Relaxed surfaces of Sr2SmNbO6 (P21/c)

Miller indices refer to the conventional cell with roughly a = 5.9 Å, b = 6.0 Å, c = 10.2 Å, beta = 124.8°. A slab's termination, or an adsorbate's site, needn't be the most stable one. Unless it was free, the lattice is the bulk crystal's, which may come from another functional.

A (10-1) slab (4 Nb, 24 O, 4 Sm and 8 Sr atoms), relaxed in r2SCAN:
40
Lattice="5.9697 0 0 0 8.3255 0 0 0 26.8691" pbc="T T F"
O 2.236 8.268 8.073
O 1.78 4.199 8.296
O 5.693 2.311 8.559
Sr 3.169 2.075 8.793
Sm 0.288 0.042 8.905
Sr 3.18 6.205 8.949
O 5.744 6.045 9.049
Nb 0.165 4.099 9.212
O 4.203 4.006 10.022
O 4.191 0.311 10.423
O 1.257 0.378 10.87
O 0.885 3.89 10.92
O 2.696 6.411 11.38
Sm 3.003 4.191 11.925
Nb 2.979 8.318 11.901
Sr 5.701 1.949 12.003
Sr 0.198 6.278 12.062
O 3.091 1.935 12.425
O 4.525 7.893 13.097
O 4.722 4.59 13.343
O 1.737 7.941 13.526
O 1.54 4.639 13.772
O 0.106 2.271 14.444
Sr 3.183 6.253 14.807
Sm 0.018 0.015 14.944
Sr 2.716 2.257 14.866
Nb 5.964 4.213 14.968
O 5.681 6.12 15.489
O 3.869 0.316 15.949
O 4.241 3.828 15.999
O 1.206 3.895 16.446
O 1.218 0.2 16.847
Nb 3.15 0.107 17.657
O 2.76 6.487 17.82
Sr 0.196 6.326 17.92
Sm 3.273 4.164 17.964
Sr 0.185 2.131 18.076
O 2.708 1.895 18.31
O 4.765 0.007 18.573
O 5.221 4.263 18.796

A (010) slab (4 Nb, 24 O, 4 Sm and 8 Sr atoms), relaxed in r2SCAN:
40
Lattice="5.8454 0 0 -0.041 8.3254 0 0 0 27.1111" pbc="T T F"
O 3.717 0.077 8.119
O 4.134 4.025 8.253
O 0.468 2.319 8.768
Sr 2.982 6.228 8.875
Sm 5.664 0.092 8.957
Sr 2.851 2.078 9.184
O 5.621 6.086 9.153
Nb 5.678 4.085 9.28
O 1.715 4.433 10.055
O 1.772 7.937 10.45
O 4.616 0.334 10.933
O 4.888 3.803 10.941
O 2.427 1.924 11.839
Sr 0.045 6.358 11.805
Nb 2.899 0.006 11.999
Sm 2.832 4.157 12.031
O 3.424 6.398 12.162
Sr 5.781 2.01 12.429
O 1.316 7.979 13.214
O 1.104 4.598 13.418
O 4.047 0.436 13.693
O 4.259 3.817 13.897
Sr 2.838 6.172 14.682
O 0.521 2.235 14.949
Nb 5.801 4.169 15.112
Sm 5.734 8.319 15.08
Sr 2.989 2.196 15.306
O 5.329 6.087 15.272
O 1.672 4.497 16.179
O 1.945 7.965 16.17
O 4.715 3.774 16.661
O 4.658 0.27 17.056
Nb 2.734 8.248 17.831
Sr 5.754 6.241 17.927
O 2.719 1.923 17.958
Sr 0.08 2.066 18.236
Sm 2.721 4.254 18.154
O 3.37 6.482 18.343
O 1.191 8.188 18.858
O 0.774 4.24 18.992

A (001) slab (4 Nb, 24 O, 4 Sm and 8 Sr atoms), relaxed in r2SCAN with the first 18 atoms held:
40
Lattice="5.8454 0 0 0 5.9697 0 0 0 30.6216" pbc="T T F"
Sr 3.017 0.256 12.048
Sr 5.813 3.24 12.063
O 2.424 2.798 12.218
O 4.051 4.621 13.707
O 4.564 1.851 13.759
Sm 0.041 0 14.137
Nb 2.964 2.985 14.137
O 1.363 4.118 14.515
O 1.877 1.348 14.566
O 3.503 3.172 16.055
Sr 0.115 2.729 16.211
Sr 2.911 5.714 16.225
O 5.367 0.187 16.381
O 1.662 1.134 17.921
O 1.148 4.333 17.87
Nb 0.061 0 18.299
Sm 2.984 2.985 18.299
O 4.307 4.836 18.678
O 3.445 3.248 7.776
O 5.45 0.217 8.034
Sr 5.741 2.688 8.052
Sr 3.091 5.638 8.06
O 1.726 1.036 9.619
O 1.047 4.26 9.577
Sm 2.926 2.954 9.938
Nb 0.059 5.948 9.924
O 4.861 1.708 10.298
O 4.215 4.908 10.263
O 0.53 5.792 11.884
O 4.819 1.635 18.715
O 0.556 5.834 20.297
Sr 3.095 0.169 20.5
O 2.403 2.811 20.465
Sr 5.792 3.234 20.462
O 4.508 1.73 22
O 4.249 4.46 22.083
Nb 2.889 2.981 22.26
Sm 0.132 0.072 22.514
O 1.525 4.204 22.687
O 1.942 1.429 22.844

A (11-1) slab (6 Nb, 36 O, 6 Sm and 12 Sr atoms), relaxed in r2SCAN with the first 20 atoms held:
60
Lattice="8.3255 0 0 0.0288 8.3549 0 0 0 26.6351" pbc="T T F"
Sr 2.131 2.007 11.907
O 3.821 0.135 11.98
O 7.944 3.594 11.965
Sr 2.132 6.273 11.997
O 0.467 0.144 12.296
O 4.591 3.603 12.281
Sr 6.309 5.819 12.264
Sr 6.28 1.731 12.355
O 6.476 7.854 13.709
O 3.796 5.845 13.852
O 0.442 6.16 13.867
O 2.299 3.409 13.971
Sm 0.058 3.914 14.219
Nb 4.22 3.914 14.219
Nb 0.072 8.091 14.219
Sm 4.235 8.091 14.219
O 6.142 4.418 14.467
O 7.998 1.667 14.57
O 4.644 1.982 14.586
O 1.993 8.328 14.729
O 3.685 4.247 7.823
O 7.846 7.975 7.857
Sr 2.093 2.423 7.978
Sr 2.154 6.05 8
O 0.453 4.319 8.097
O 4.561 7.928 8.109
Sr 6.225 1.49 8.152
Sr 6.325 6.088 8.234
O 6.456 3.669 9.435
O 3.722 1.746 9.677
O 0.472 2.061 9.739
O 2.295 7.608 9.832
Sm 4.257 3.984 9.993
Nb 8.336 3.99 9.998
Sm 0.071 8.178 10.019
Nb 4.205 8.16 10.017
O 6.101 0.349 10.294
O 7.927 5.916 10.323
O 4.696 6.237 10.345
O 1.969 4.302 10.43
Sr 2.141 6.17 16.1
O 8.057 7.66 16.18
Sr 2.127 1.875 16.336
O 3.878 4.218 16.259
O 0.588 4.209 16.409
O 4.505 7.47 16.358
Sr 6.289 1.748 16.58
Sr 6.347 5.847 16.602
O 0.095 1.927 17.91
O 2.272 8.002 17.859
O 4.07 1.63 18.013
O 6.429 3.771 18.089
Nb 4.234 7.962 18.143
Nb 0.155 3.906 18.213
Sm 0.077 8.028 18.402
O 6.129 8.249 18.376
Sm 4.122 3.899 18.473
O 8.174 5.775 18.52
O 4.235 6.21 18.848
O 1.857 3.787 18.977
